Relaxed surfaces of LiNaCdGe (Pnma)

Miller indices refer to the conventional cell with roughly a = 9.0 Å, b = 4.6 Å, c = 8.2 Å. A slab's termination, or an adsorbate's site, needn't be the most stable one. Unless it was free, the lattice is the bulk crystal's, which may come from another functional.

A (100) slab (8 Cd, 8 Ge, 8 Li and 8 Na atoms), relaxed in r2SCAN:
32
Lattice="4.5679 0 0 0 8.2392 0 0 0 31.5667" pbc="T T F"
Na 3.426 7.429 7.387
Li 1.142 3.495 7.837
Ge 3.426 4.685 8.854
Cd 3.426 1.995 8.971
Ge 1.142 0.571 9.118
Cd 1.142 6.098 9.153
Li 3.426 7.82 10.503
Na 1.142 3.194 10.783
Na 3.426 5.059 11.903
Li 1.142 0.347 12.024
Ge 3.426 7.707 13.342
Cd 3.426 2.154 13.365
Ge 1.142 3.587 13.749
Cd 1.142 6.274 13.705
Li 3.426 4.487 15.029
Na 1.142 0.936 15.181
Na 3.426 7.303 16.386
Li 1.142 3.752 16.537
Ge 3.426 4.652 17.818
Cd 3.426 1.965 17.861
Ge 1.142 0.532 18.225
Cd 1.142 6.086 18.202
Li 3.426 7.892 19.542
Na 1.142 3.18 19.664
Na 3.426 5.045 20.784
Li 1.142 0.419 21.064
Cd 3.426 2.141 22.413
Ge 3.426 7.668 22.449
Cd 1.142 6.245 22.596
Ge 1.142 3.555 22.713
Li 3.426 4.745 23.73
Na 1.142 0.811 24.179
